Relaxed point defects in GaSiS (R-3m)

Each is one defect in a periodic cell, named by the atoms that it adds and removes. Nearby atoms may have rearranged, and its site needn't be the most stable one. Unless it was free, the lattice is the bulk crystal's, which may come from another functional.

One Ga vacancy (Ga15S16Si16, charge -1), relaxed in r2SCAN+rVV10:
47
Lattice="1.8507 -9.6165 0 -9.2535 -3.2055 0 0 -4.274 -10.7775" pbc="T T T"
Si -0.005 -6.368 -10.455
Si -7.343 -12.86 -10.42
Si -5.557 -9.622 -10.364
Si -1.911 -9.649 -10.439
Si -3.707 -6.413 -10.367
Si -5.531 -16.042 -10.322
Si -3.702 -12.848 -10.327
Si 0.001 -12.82 -10.345
Ga -0.022 -12.861 -7.96
Ga -7.419 -12.846 -7.996
Ga -5.541 -9.616 -7.982
Ga -1.836 -9.634 -8.014
Ga -3.725 -6.427 -7.974
Ga -0.001 -6.447 -8.018
Ga -3.708 -12.859 -7.949
Ga -7.398 -6.446 -7.942
S -5.582 -13.907 -6.959
S -7.406 -10.717 -7.003
S -3.68 -10.695 -6.99
S -0.004 -10.696 -6.989
S -1.838 -7.509 -7.008
S -0.009 -4.337 -6.976
S -5.542 -7.507 -6.92
S -3.711 -4.31 -6.925
S -7.407 -12.828 -3.796
S -3.722 -12.744 -3.835
S -5.587 -9.566 -3.779
S -1.892 -9.567 -3.827
S -3.649 -6.36 -3.789
S -7.39 -6.372 -3.698
S -1.857 -3.165 -3.737
S 0.012 -6.34 -3.591
Ga -0.042 -10.715 -2.875
Ga -5.563 -7.365 -2.85
Ga -7.365 -4.295 -2.86
Ga -3.665 -4.176 -2.882
Ga -7.461 -10.689 -2.831
Ga -3.727 -10.632 -2.84
Ga -1.783 -7.447 -2.829
Si -3.745 -4.256 -0.471
Si -7.376 -4.249 -0.455
Si -1.888 -1.038 -0.46
Si -7.376 -10.736 -0.422
Si -3.709 -10.688 -0.43
Si -5.503 -7.475 -0.443
Si -1.869 -7.527 -0.429
Si 0.002 -4.296 -0.218

One Ga vacancy (Ga15S16Si16, charge -3), relaxed in r2SCAN+rVV10:
47
Lattice="1.8507 -9.6165 0 -9.2535 -3.2055 0 0 -4.274 -10.7775" pbc="T T T"
Si -7.501 -12.761 -10.416
Si -5.539 -9.612 -10.365
Si -1.747 -9.56 -10.427
Si 0.002 -6.524 -10.407
Si -3.692 -6.418 -10.365
Si -5.566 -16.031 -10.327
Si -3.709 -12.809 -10.337
Si 0.002 -12.834 -10.346
Ga -7.402 -12.831 -8.032
Ga -3.716 -12.838 -7.95
Ga 0.014 -12.829 -7.957
Ga -5.552 -9.639 -7.982
Ga -1.84 -9.624 -8.041
Ga -3.695 -6.426 -7.978
Ga 0.001 -6.427 -8.02
Ga -7.412 -6.422 -7.938
S -7.396 -10.701 -6.973
S -3.701 -10.701 -6.959
S 0.004 -10.687 -6.972
S -5.542 -7.503 -6.955
S -1.851 -7.499 -6.973
S -3.702 -4.292 -6.953
S -5.552 -13.907 -6.936
S 0.004 -4.289 -6.935
S -1.939 -3.14 -3.852
S -7.409 -12.852 -3.752
S 0.005 -6.509 -3.814
S -7.3 -6.33 -3.83
S -3.743 -12.769 -3.749
S -5.579 -9.588 -3.734
S -1.902 -9.593 -3.746
S -3.656 -6.375 -3.744
Ga -0.034 -10.764 -2.827
Ga -7.496 -10.686 -2.802
Ga -3.73 -10.657 -2.775
Ga -5.594 -7.374 -2.813
Ga -1.765 -7.436 -2.796
Ga -7.402 -4.342 -2.799
Ga -3.643 -4.182 -2.834
Si 0.007 -4.265 -0.771
Si -7.406 -10.663 -0.395
Si -3.71 -10.681 -0.379
Si -5.572 -7.486 -0.408
Si -1.851 -7.464 -0.393
Si -7.421 -4.279 -0.393
Si -3.68 -4.285 -0.425
Si -1.83 -1.077 -0.415

One Ga vacancy (Ga15S16Si16, charge -2, atomic moments summing to 0.5 μB), loosely relaxed in r2SCAN+rVV10:
47
Lattice="1.8507 -9.6165 0 -9.2535 -3.2055 0 0 -4.274 -10.7775" pbc="T T T"
Si -7.387 -12.832 -10.415
Si -5.555 -9.619 -10.366
Si -1.863 -9.622 -10.421
Si -3.698 -6.412 -10.37
Si -0.003 -6.409 -10.419
Si -5.543 -16.044 -10.325
Si -3.701 -12.828 -10.331
Si 0 -12.82 -10.342
Ga -7.389 -12.844 -8.02
Ga -0.004 -12.842 -7.955
Ga -5.553 -9.624 -7.982
Ga -1.857 -9.641 -8.025
Ga -3.701 -6.434 -7.979
Ga 0.006 -6.414 -8.016
Ga -3.708 -12.845 -7.949
Ga -7.403 -6.438 -7.94
S -7.408 -10.716 -6.995
S -3.707 -10.7 -6.964
S 0.007 -10.678 -6.999
S -1.828 -7.513 -7.002
S -5.552 -13.913 -6.944
S -5.538 -7.502 -6.938
S -3.706 -4.309 -6.943
S -0.002 -4.298 -6.943
S -7.411 -12.846 -3.774
S -3.733 -12.754 -3.791
S -1.903 -9.577 -3.785
S -7.358 -6.365 -3.772
S -3.652 -6.366 -3.769
S -1.888 -3.159 -3.786
S -5.592 -9.577 -3.75
S 0.009 -6.395 -3.687
Ga -0.042 -10.741 -2.855
Ga -3.652 -4.18 -2.86
Ga -7.488 -10.696 -2.815
Ga -3.736 -10.641 -2.807
Ga -5.58 -7.367 -2.841
Ga -1.774 -7.439 -2.817
Ga -7.381 -4.329 -2.843
Si -3.724 -4.267 -0.453
Si -7.385 -10.716 -0.415
Si -3.711 -10.682 -0.405
Si -5.526 -7.478 -0.436
Si -1.862 -7.503 -0.421
Si -7.395 -4.262 -0.441
Si 0.002 -4.282 -0.439
Si -1.863 -1.046 -0.446

One Si vacancy (Ga16S16Si15, charge +2), loosely relaxed in r2SCAN+rVV10:
47
Lattice="1.8507 -9.6165 0 -9.2535 -3.2055 0 0 -4.274 -10.7775" pbc="T T T"
Si -3.851 -12.796 -10.356
Si -5.659 -15.933 -10.333
Si 0.036 -12.935 -10.312
Si -8.075 -12.435 -10.303
Si -1.516 -9.668 -10.273
Si -5.445 -9.593 -10.338
Si 0.215 -6.667 -10.264
Si -3.647 -6.446 -10.319
Ga -3.748 -12.785 -7.957
Ga -7.532 -12.76 -7.939
Ga -0.066 -12.811 -7.895
Ga -5.54 -9.606 -7.931
Ga -1.809 -9.634 -7.864
Ga -7.394 -6.376 -7.926
Ga -3.682 -6.418 -7.928
Ga 0.05 -6.521 -7.836
S -5.641 -13.837 -7.022
S -3.686 -10.671 -6.933
S -5.561 -7.459 -6.95
S -1.845 -7.495 -6.882
S -3.761 -4.274 -6.949
S -7.337 -10.686 -6.829
S 0 -10.726 -6.833
S -0.01 -4.309 -6.845
Ga -0.003 -4.259 -4.308
S -7.311 -6.322 -3.975
S -1.948 -3.137 -3.96
S -0.01 -6.488 -3.89
S -7.377 -12.761 -3.788
S -3.664 -12.847 -3.763
S -5.511 -9.627 -3.81
S -3.724 -6.445 -3.785
S -1.799 -9.635 -3.743
Ga -3.659 -10.71 -2.781
Ga 0.088 -10.689 -2.789
Ga -7.366 -10.613 -2.798
Ga -5.604 -7.513 -2.823
Ga -1.877 -7.486 -2.793
Ga -3.65 -4.323 -2.799
Ga -7.407 -4.247 -2.811
Si -3.672 -10.713 -0.385
Si -7.539 -10.492 -0.39
Si -5.793 -7.459 -0.421
Si -1.819 -7.545 -0.388
Si -7.336 -4.273 -0.405
Si -3.438 -4.33 -0.398
Si -1.67 -1.268 -0.386

One Si vacancy (Ga16S16Si15, charge -2), relaxed in r2SCAN+rVV10:
47
Lattice="1.8507 -9.6165 0 -9.2535 -3.2055 0 0 -4.274 -10.7775" pbc="T T T"
Si -5.642 -16.135 -10.417
Si 0.045 -12.936 -10.413
Si -3.679 -12.794 -10.373
Si -7.58 -12.604 -10.402
Si -5.564 -9.614 -10.385
Si -1.673 -9.353 -10.359
Si -3.686 -6.395 -10.391
Ga -0.025 -6.637 -8.301
Ga -3.702 -12.884 -7.984
Ga 0.021 -12.874 -8.022
Ga -7.383 -12.844 -8.027
Ga -5.581 -9.683 -7.984
Ga -1.873 -9.632 -7.985
Ga -7.426 -6.504 -8.028
Ga -3.694 -6.469 -7.987
S -0.005 -4.436 -7.122
S -5.551 -13.983 -7.011
S -7.388 -10.747 -6.96
S -3.71 -10.75 -6.983
S 0.008 -10.741 -7.004
S -5.564 -7.53 -6.992
S -3.692 -4.315 -6.981
S -1.88 -7.53 -6.942
S -7.414 -12.766 -3.779
S -3.694 -12.757 -3.804
S -5.556 -9.577 -3.805
S -1.848 -9.522 -3.777
S -7.369 -6.36 -3.846
S -3.691 -6.354 -3.795
S -1.861 -3.149 -3.828
S 0.003 -6.25 -3.663
Ga -0.021 -10.668 -2.758
Ga -7.422 -10.631 -2.766
Ga -3.695 -10.622 -2.801
Ga -5.556 -7.423 -2.799
Ga -1.831 -7.385 -2.757
Ga -7.381 -4.259 -2.801
Ga -3.672 -4.203 -2.8
Ga 0.029 -4.049 -2.489
Si -3.723 -10.714 -0.413
Si -7.445 -10.572 -0.374
Si -5.565 -7.495 -0.397
Si -1.76 -7.374 -0.367
Si -7.58 -4.539 -0.426
Si -3.688 -4.277 -0.399
Si -1.67 -1.288 -0.384
Si 0.003 -3.209 -0.008

One Si vacancy (Ga16S16Si15, charge -4), loosely relaxed in r2SCAN+rVV10:
47
Lattice="1.8507 -9.6165 0 -9.2535 -3.2055 0 0 -4.274 -10.7775" pbc="T T T"
Si -7.554 -12.729 -10.511
Si -1.706 -9.529 -10.511
Si -0.003 -6.577 -10.507
Si -5.559 -16.035 -10.374
Si -3.698 -12.812 -10.376
Si 0.003 -12.807 -10.407
Si -5.555 -9.627 -10.417
Si -3.68 -6.423 -10.421
Ga -7.369 -12.865 -8.141
Ga -1.888 -9.647 -8.143
Ga -0.013 -6.412 -8.133
Ga -3.722 -12.869 -7.984
Ga 0.034 -12.827 -8.018
Ga -5.558 -9.686 -8.035
Ga -3.688 -6.45 -8.035
Ga -7.405 -6.421 -7.98
S -7.426 -10.722 -7.075
S -0.008 -10.675 -7.08
S -1.842 -7.517 -7.058
S -3.748 -10.76 -6.966
S -5.536 -7.535 -7.017
S -3.677 -4.312 -7.012
S 0.014 -4.251 -6.96
S -5.503 -13.95 -6.929
S 0.018 -6.535 -3.878
S -7.243 -6.305 -3.894
S -1.959 -3.103 -3.895
S -7.393 -12.869 -3.772
S -3.736 -12.746 -3.78
S -5.588 -9.571 -3.766
S -1.916 -9.572 -3.78
S -3.631 -6.353 -3.772
Ga -7.493 -10.691 -2.817
Ga -0.039 -10.736 -2.834
Ga -3.736 -10.639 -2.805
Ga -5.567 -7.358 -2.822
Ga -1.755 -7.42 -2.806
Ga -7.373 -4.338 -2.808
Ga -3.637 -4.165 -2.837
Ga 0.003 -4.279 -1.118
Si -3.706 -10.68 -0.413
Si -7.389 -10.637 -0.416
Si -5.58 -7.511 -0.426
Si -1.86 -7.43 -0.407
Si -7.443 -4.285 -0.407
Si -3.677 -4.307 -0.435
Si -1.808 -1.062 -0.429

One Si vacancy (Ga16S16Si15, charge +1, atomic moments summing to 0.4 μB), relaxed in r2SCAN+rVV10:
47
Lattice="1.8507 -9.6165 0 -9.2535 -3.2055 0 0 -4.274 -10.7775" pbc="T T T"
Si -5.668 -15.933 -10.354
Si -3.865 -12.789 -10.375
Si -5.432 -9.592 -10.363
Si 0.045 -12.952 -10.337
Si -8.12 -12.414 -10.346
Si -1.459 -9.69 -10.303
Si 0.252 -6.693 -10.273
Si -3.631 -6.459 -10.335
Ga -3.758 -12.782 -7.98
Ga -7.547 -12.744 -7.99
Ga -5.534 -9.617 -7.956
Ga -0.066 -12.815 -7.92
Ga -1.809 -9.639 -7.911
Ga 0.044 -6.502 -7.87
Ga -7.389 -6.369 -7.95
Ga -3.684 -6.419 -7.946
S -5.659 -13.827 -7.047
S -5.561 -7.467 -6.963
S -3.769 -4.271 -6.963
S -3.678 -10.671 -6.939
S 0.001 -10.728 -6.858
S -1.85 -7.498 -6.9
S -7.343 -10.678 -6.848
S -0.005 -4.298 -6.844
Ga -0.001 -4.253 -4.32
S -7.308 -6.319 -3.964
S -0.008 -6.479 -3.871
S -1.948 -3.138 -3.945
S -7.376 -12.763 -3.783
S -5.513 -9.635 -3.786
S -3.722 -6.451 -3.769
S -3.663 -12.846 -3.744
S -1.796 -9.637 -3.714
Ga 0.098 -10.691 -2.755
Ga -7.37 -10.625 -2.758
Ga -5.603 -7.515 -2.789
Ga -1.872 -7.481 -2.76
Ga -3.65 -4.327 -2.769
Ga -7.411 -4.246 -2.783
Ga -3.659 -10.71 -2.748
Si -3.681 -10.709 -0.353
Si -7.554 -10.469 -0.36
Si -1.837 -7.556 -0.359
Si -5.835 -7.454 -0.396
Si -3.415 -4.351 -0.374
Si -7.341 -4.254 -0.38
Si -1.646 -1.278 -0.354

One Si vacancy (Ga16S16Si15, charge -1, atomic moments summing to 0.5 μB), relaxed in r2SCAN+rVV10:
47
Lattice="1.8507 -9.6165 0 -9.2535 -3.2055 0 0 -4.274 -10.7775" pbc="T T T"
Si -5.63 -16.081 -10.399
Si 0.054 -12.951 -10.42
Si -3.699 -12.801 -10.358
Si -5.574 -9.613 -10.376
Si -1.692 -9.437 -10.367
Si -3.667 -6.397 -10.397
Si -7.593 -12.604 -10.346
Ga 0.035 -6.673 -8.283
Ga -7.368 -12.876 -7.983
Ga -3.697 -12.892 -7.967
Ga 0.021 -12.909 -8.03
Ga -5.562 -9.677 -7.977
Ga -1.834 -9.659 -7.978
Ga -7.393 -6.499 -8.014
Ga -3.677 -6.468 -7.994
S 0.019 -4.486 -7.172
S -5.539 -13.992 -6.971
S 0.023 -10.782 -6.992
S -7.382 -10.749 -6.959
S -3.689 -10.74 -6.987
S -5.536 -7.532 -6.982
S -1.827 -7.534 -6.987
S -3.685 -4.33 -6.974
S -3.714 -12.768 -3.8
S -7.428 -12.724 -3.794
S -5.566 -9.563 -3.812
S -1.861 -9.514 -3.818
S -7.425 -6.356 -3.799
S -3.719 -6.356 -3.803
S -1.867 -3.144 -3.827
S -0.017 -6.2 -3.612
Ga -7.422 -10.598 -2.754
Ga -3.701 -10.616 -2.821
Ga -0.036 -10.633 -2.804
Ga -5.575 -7.424 -2.792
Ga -1.86 -7.391 -2.775
Ga -7.421 -4.231 -2.809
Ga -3.689 -4.21 -2.808
Ga -0.032 -4.013 -2.501
Si -3.703 -10.707 -0.43
Si -7.453 -10.557 -0.364
Si -5.584 -7.492 -0.39
Si -1.77 -7.429 -0.389
Si -7.562 -4.457 -0.42
Si -3.678 -4.277 -0.41
Si -1.657 -1.287 -0.441
Si 0.001 -3.208 -0.004

One Si vacancy (Ga16S16Si15, charge -3, atomic moments summing to 0.4 μB), relaxed in r2SCAN+rVV10:
47
Lattice="1.8507 -9.6165 0 -9.2535 -3.2055 0 0 -4.274 -10.7775" pbc="T T T"
Si -7.639 -12.627 -10.472
Si -5.609 -16.11 -10.41
Si 0.029 -12.92 -10.416
Si -3.694 -12.798 -10.381
Si -5.583 -9.603 -10.408
Si -1.635 -9.411 -10.428
Si -3.653 -6.388 -10.399
Ga -0.039 -6.515 -8.388
Ga -7.407 -12.817 -8.087
Ga -3.706 -12.864 -7.993
Ga 0.026 -12.837 -8.024
Ga -5.587 -9.667 -8.014
Ga -1.86 -9.611 -8.05
Ga -7.438 -6.456 -8.02
Ga -3.698 -6.462 -8.002
S -0.006 -4.352 -7.071
S -5.561 -13.934 -7.016
S -7.405 -10.719 -7.018
S -3.702 -10.724 -7.013
S 0 -10.708 -7.01
S -5.574 -7.512 -7.001
S -1.875 -7.514 -6.991
S -3.694 -4.301 -6.993
S -7.403 -12.797 -3.774
S -3.701 -12.782 -3.772
S -5.555 -9.593 -3.792
S -1.839 -9.573 -3.772
S -7.376 -6.375 -3.795
S -3.679 -6.373 -3.786
S -1.844 -3.172 -3.77
S 0.004 -6.335 -3.714
Ga -7.427 -10.668 -2.761
Ga -3.692 -10.642 -2.791
Ga -5.552 -7.43 -2.786
Ga -1.82 -7.435 -2.766
Ga -3.664 -4.22 -2.772
Ga 0.005 -10.691 -2.697
Ga -7.395 -4.277 -2.733
Ga 0.042 -4.171 -2.407
Si -3.707 -10.71 -0.403
Si -7.43 -10.589 -0.369
Si -5.596 -7.502 -0.389
Si -1.792 -7.399 -0.377
Si -7.623 -4.483 -0.356
Si -3.671 -4.288 -0.378
Si -1.607 -1.266 -0.313
Si 0.001 -3.213 -0.009

One S vacancy (Ga16S15Si16, charge +2), relaxed in r2SCAN+rVV10:
47
Lattice="1.8507 -9.6165 0 -9.2535 -3.2055 0 0 -4.274 -10.7775" pbc="T T T"
Si -5.57 -16.047 -10.438
Si 0.029 -12.84 -10.448
Si 0.005 -6.364 -10.423
Si -7.389 -12.82 -10.336
Si -3.713 -12.818 -10.324
Si -5.539 -9.625 -10.346
Si -1.867 -9.608 -10.319
Si -3.7 -6.421 -10.348
Ga -0.347 -12.644 -8.112
Ga 0.018 -6.805 -8.09
Ga -7.044 -6.253 -8.104
Ga -5.567 -9.631 -7.957
Ga -3.639 -6.402 -7.956
Ga -7.397 -12.916 -7.949
Ga -3.742 -12.795 -7.921
Ga -1.936 -9.632 -7.921
S -5.55 -13.956 -6.889
S -7.409 -10.752 -6.924
S -3.748 -10.696 -6.882
S -0.039 -10.717 -6.922
S -5.514 -7.479 -6.924
S -1.822 -7.489 -6.893
S -3.705 -4.268 -6.914
S -7.397 -12.804 -3.831
S -3.691 -12.805 -3.817
S -5.542 -9.599 -3.821
S -1.853 -9.59 -3.808
S -7.415 -6.414 -3.815
S -3.708 -6.397 -3.804
S -0.01 -6.382 -3.783
S -1.833 -3.206 -3.822
Ga 0.009 -10.681 -2.857
Ga -7.394 -4.268 -2.851
Ga -7.39 -10.666 -2.845
Ga -3.696 -10.674 -2.821
Ga -5.556 -7.471 -2.81
Ga -1.861 -7.463 -2.802
Ga -3.691 -4.26 -2.815
Ga 0.002 -4.252 -2.78
Si -7.366 -4.292 -0.45
Si -1.877 -1.087 -0.456
Si -7.397 -10.652 -0.446
Si -3.688 -10.67 -0.401
Si -5.551 -7.478 -0.411
Si -1.869 -7.466 -0.387
Si -3.703 -4.274 -0.414
Si -0.003 -4.28 -0.362

One S vacancy (Ga16S15Si16, charge -2), loosely relaxed in r2SCAN+rVV10:
47
Lattice="1.8507 -9.6165 0 -9.2535 -3.2055 0 0 -4.274 -10.7775" pbc="T T T"
Si -5.519 -16.018 -10.36
Si -3.714 -12.81 -10.384
Si -0.059 -12.808 -10.372
Si -5.564 -9.615 -10.361
Si -3.684 -6.399 -10.367
Si -7.415 -12.827 -10.323
Si -1.858 -9.594 -10.341
Si -0.001 -6.272 -10.259
Ga -3.78 -12.971 -7.986
Ga -3.613 -6.526 -7.959
Ga 0.018 -13.183 -7.942
Ga -7.407 -12.887 -7.918
Ga -5.552 -9.769 -7.947
Ga -1.784 -9.641 -7.936
Ga -7.41 -6.85 -7.938
Ga -0.019 -5.41 -7.943
S -5.605 -14.12 -7.03
S -7.352 -10.773 -6.978
S -3.657 -10.811 -7.006
S 0.011 -10.841 -7.018
S -5.399 -7.641 -6.981
S -1.724 -7.452 -7.032
S -3.84 -4.399 -6.981
S -1.856 -9.554 -3.872
S -3.738 -6.368 -3.855
S -7.408 -12.78 -3.831
S -3.693 -12.778 -3.847
S -5.565 -9.587 -3.818
S -7.433 -6.395 -3.837
S -1.848 -3.186 -3.832
S -0.003 -6.324 -3.748
Ga -7.404 -10.665 -2.766
Ga -3.686 -10.641 -2.825
Ga -0.019 -10.643 -2.838
Ga -5.569 -7.454 -2.816
Ga -1.883 -7.429 -2.826
Ga -7.393 -4.245 -2.833
Ga -3.706 -4.25 -2.819
Ga -0.007 -4.194 -2.703
Si -7.402 -4.247 -0.457
Si -1.854 -1.039 -0.465
Si -7.418 -10.693 -0.381
Si -3.686 -10.671 -0.438
Si -5.581 -7.476 -0.423
Si -1.873 -7.439 -0.445
Si -3.712 -4.263 -0.421
Si 0 -4.175 -0.286

One S vacancy (Ga16S15Si16, charge -4), loosely relaxed in r2SCAN+rVV10:
47
Lattice="1.8507 -9.6165 0 -9.2535 -3.2055 0 0 -4.274 -10.7775" pbc="T T T"
Si -7.408 -12.831 -10.368
Si -3.689 -12.828 -10.409
Si -5.566 -9.61 -10.376
Si -1.837 -9.626 -10.395
Si -3.697 -6.405 -10.368
Si -5.54 -16.01 -10.322
Si 0 -12.829 -10.301
Si -0.006 -6.367 -10.21
Ga -3.718 -12.926 -8
Ga -5.571 -9.657 -7.96
Ga -1.821 -9.625 -7.987
Ga -7.38 -12.849 -7.945
Ga -7.863 -6.68 -7.853
Ga -3.719 -6.47 -7.943
Ga 0.473 -13.109 -7.814
Ga -0.017 -5.831 -7.665
S -3.679 -10.755 -7.061
S -5.545 -13.918 -7.006
S -7.338 -10.759 -6.995
S -0.006 -10.667 -7.028
S -5.543 -7.551 -7.027
S -1.919 -7.567 -6.997
S -3.761 -4.327 -7.035
S -1.805 -9.586 -3.894
S -3.739 -6.374 -3.881
S 0.002 -6.378 -3.851
S -7.393 -12.802 -3.823
S -3.708 -12.801 -3.839
S -5.542 -9.583 -3.846
S -7.426 -6.393 -3.845
S -1.853 -3.195 -3.843
Ga -1.865 -7.454 -2.85
Ga -7.391 -10.67 -2.792
Ga 0.014 -10.658 -2.783
Ga -3.658 -10.642 -2.835
Ga -5.565 -7.453 -2.834
Ga -3.711 -4.257 -2.828
Ga -0.005 -4.259 -2.773
Ga -7.412 -4.247 -2.767
Si -3.713 -10.7 -0.458
Si -1.813 -7.497 -0.458
Si -7.408 -10.704 -0.425
Si -5.557 -7.476 -0.44
Si -7.441 -4.253 -0.396
Si -3.703 -4.273 -0.434
Si 0.007 -4.198 -0.379
Si -1.828 -1.06 -0.407

One S vacancy (Ga16S15Si16, charge -1, atomic moments summing to 0.5 μB), loosely relaxed in r2SCAN+rVV10:
47
Lattice="1.8507 -9.6165 0 -9.2535 -3.2055 0 0 -4.274 -10.7775" pbc="T T T"
Si -5.552 -16.054 -10.352
Si -3.722 -12.825 -10.353
Si -0.016 -12.832 -10.361
Si -5.559 -9.609 -10.376
Si -3.694 -6.403 -10.369
Si -7.41 -12.822 -10.347
Si -1.86 -9.599 -10.344
Si 0.005 -6.334 -10.321
Ga -3.748 -12.909 -7.954
Ga -5.528 -9.672 -7.969
Ga -3.659 -6.443 -7.963
Ga 0.091 -13.046 -7.921
Ga -7.421 -12.85 -7.946
Ga -1.804 -9.593 -7.943
Ga -7.5 -6.749 -7.935
Ga 0.111 -5.87 -7.922
S -5.62 -14.063 -7.01
S 0.002 -10.753 -6.994
S -7.399 -10.668 -7.017
S -3.678 -10.733 -6.975
S -5.473 -7.557 -6.966
S -1.725 -7.36 -7.023
S -3.767 -4.332 -6.957
S -3.697 -12.8 -3.851
S -7.411 -12.794 -3.844
S -5.564 -9.612 -3.821
S -1.87 -9.581 -3.83
S -7.427 -6.421 -3.844
S -3.719 -6.394 -3.826
S -0.018 -6.378 -3.761
S -1.835 -3.2 -3.843
Ga -7.401 -4.267 -2.86
Ga -7.408 -10.678 -2.787
Ga -3.709 -10.677 -2.808
Ga -0.01 -10.666 -2.844
Ga -5.567 -7.476 -2.819
Ga -1.878 -7.462 -2.785
Ga -3.698 -4.254 -2.829
Ga -0.005 -4.239 -2.749
Si -7.404 -4.27 -0.478
Si -1.852 -1.06 -0.46
Si -7.408 -10.691 -0.397
Si -3.712 -10.687 -0.406
Si -5.567 -7.475 -0.422
Si -1.867 -7.468 -0.389
Si -3.706 -4.265 -0.429
Si -0.006 -4.22 -0.343

One S vacancy (Ga16S15Si16, charge -3, atomic moments summing to 0.5 μB), loosely relaxed in r2SCAN+rVV10:
47
Lattice="1.8507 -9.6165 0 -9.2535 -3.2055 0 0 -4.274 -10.7775" pbc="T T T"
Si -5.503 -15.998 -10.403
Si -3.705 -12.82 -10.404
Si -0.058 -12.806 -10.389
Si -5.563 -9.615 -10.354
Si -1.848 -9.609 -10.357
Si -3.688 -6.406 -10.368
Si -7.413 -12.827 -10.347
Si -0.008 -6.261 -10.142
Ga 0.12 -13.136 -7.952
Ga -3.766 -13.009 -8.001
Ga -7.498 -6.777 -7.996
Ga -3.649 -6.58 -7.953
Ga -7.37 -12.89 -7.938
Ga -5.561 -9.78 -7.933
Ga -1.831 -9.66 -7.946
Ga 0.014 -5.313 -7.752
S -5.578 -14.134 -7.053
S 0.013 -10.808 -7.065
S -3.655 -10.867 -7.044
S -5.481 -7.628 -7.014
S -3.807 -4.415 -7.032
S -7.267 -10.866 -6.927
S -1.919 -7.645 -6.931
S -1.82 -9.543 -3.912
S -3.758 -6.337 -3.891
S -7.397 -12.783 -3.802
S -3.701 -12.767 -3.849
S -5.542 -9.563 -3.834
S -7.436 -6.378 -3.827
S -0.014 -6.316 -3.762
S -1.849 -3.169 -3.819
Ga -3.65 -10.618 -2.854
Ga -1.898 -7.425 -2.857
Ga -7.39 -10.643 -2.787
Ga -0.015 -10.631 -2.803
Ga -5.564 -7.43 -2.826
Ga -7.389 -4.236 -2.784
Ga -3.714 -4.235 -2.821
Ga -0.008 -4.187 -2.686
Si -3.669 -10.669 -0.482
Si -1.868 -7.447 -0.48
Si -7.417 -10.691 -0.412
Si -5.573 -7.47 -0.431
Si -7.427 -4.258 -0.411
Si -3.708 -4.27 -0.424
Si -1.835 -1.054 -0.429
Si -0.001 -4.141 -0.263

One interstitial Ga atom (Ga17S16Si16, charge +3), loosely relaxed in r2SCAN+rVV10:
49
Lattice="1.8507 -9.6165 0 -9.2535 -3.2055 0 0 -4.274 -10.7775" pbc="T T T"
Si -1.833 -9.634 -10.459
Si -7.433 -12.839 -10.403
Si -3.709 -12.815 -10.432
Si 0.012 -12.809 -10.428
Si 0.026 -6.418 -10.358
Si -5.567 -16.027 -10.327
Si -5.543 -9.644 -10.316
Si -3.699 -6.391 -10.296
Ga -3.739 -12.866 -8.07
Ga 0.04 -12.861 -8.064
Ga -1.82 -9.598 -8.082
Ga -7.347 -12.791 -7.96
Ga -5.624 -9.593 -7.886
Ga -3.713 -6.516 -7.893
Ga -7.429 -6.421 -7.931
Ga -0.002 -6.426 -7.945
S -3.601 -10.743 -7.004
S -0.071 -10.748 -6.979
S -3.705 -4.202 -6.988
S -5.534 -13.881 -6.948
S -7.418 -10.709 -6.9
S -5.581 -7.49 -6.879
S -1.833 -7.548 -6.94
S -0.04 -4.286 -6.942
Ga -1.848 -11.757 -5.393
S -7.381 -6.393 -3.883
S 0.03 -6.406 -3.902
S -7.419 -12.835 -3.838
S -3.628 -12.763 -3.805
S -1.843 -9.693 -3.796
S -5.507 -9.609 -3.844
S -3.718 -6.344 -3.846
S -1.946 -3.155 -3.783
Ga -7.371 -10.679 -2.855
Ga -1.841 -7.38 -2.892
Ga 0.077 -4.301 -2.897
Ga -5.544 -7.471 -2.839
Ga -7.455 -4.309 -2.827
Ga -3.737 -10.648 -2.72
Ga 0.042 -10.65 -2.717
Ga -3.729 -4.296 -2.702
Si -7.384 -10.692 -0.459
Si -1.849 -7.505 -0.489
Si -0.007 -4.251 -0.468
Si -3.709 -10.702 -0.356
Si -5.576 -7.477 -0.426
Si -7.37 -4.263 -0.384
Si -1.84 -1.08 -0.354
Si -3.716 -4.262 -0.324

One interstitial Ga atom (Ga17S16Si16, charge -1), relaxed in r2SCAN+rVV10:
49
Lattice="1.8507 -9.6165 0 -9.2535 -3.2055 0 0 -4.274 -10.7775" pbc="T T T"
Si -7.369 -12.831 -10.354
Si -3.707 -12.816 -10.401
Si 0.028 -12.825 -10.377
Si -5.582 -9.619 -10.401
Si -1.836 -9.62 -10.394
Si -3.709 -6.41 -10.37
Si -5.56 -16.044 -10.347
Si 0.014 -6.425 -10.324
Ga -7.237 -12.866 -7.973
Ga -3.652 -12.898 -8.032
Ga 0.123 -12.893 -8.006
Ga -5.532 -9.67 -8.036
Ga -1.756 -9.657 -8.032
Ga -7.338 -6.471 -7.953
Ga -3.64 -6.529 -7.983
Ga 0.065 -6.48 -7.943
S -3.634 -10.741 -7.03
S 0.087 -10.741 -6.992
S -5.497 -7.558 -6.961
S -3.621 -4.326 -6.997
S -5.429 -13.951 -6.905
S -7.335 -10.74 -6.942
S -1.8 -7.573 -6.942
S 0.074 -4.334 -6.923
Ga -1.848 -11.755 -5.391
S -7.527 -12.764 -3.885
S -5.622 -9.562 -3.859
S -3.784 -12.771 -3.793
S -1.93 -9.567 -3.789
S -7.469 -6.361 -3.845
S -3.752 -6.321 -3.845
S -0.053 -6.34 -3.824
S -1.911 -3.153 -3.754
Ga -7.465 -10.631 -2.831
Ga -3.821 -10.617 -2.776
Ga -0.048 -10.611 -2.753
Ga -5.614 -7.413 -2.841
Ga -1.913 -7.364 -2.802
Ga -7.568 -4.233 -2.815
Ga -3.793 -4.236 -2.753
Ga -0.015 -4.227 -2.748
Si -5.561 -7.472 -0.46
Si -7.388 -10.677 -0.438
Si -3.723 -10.688 -0.406
Si -1.837 -7.488 -0.415
Si -7.432 -4.273 -0.433
Si -3.712 -4.278 -0.391
Si 0.034 -4.278 -0.382
Si -1.839 -1.08 -0.384
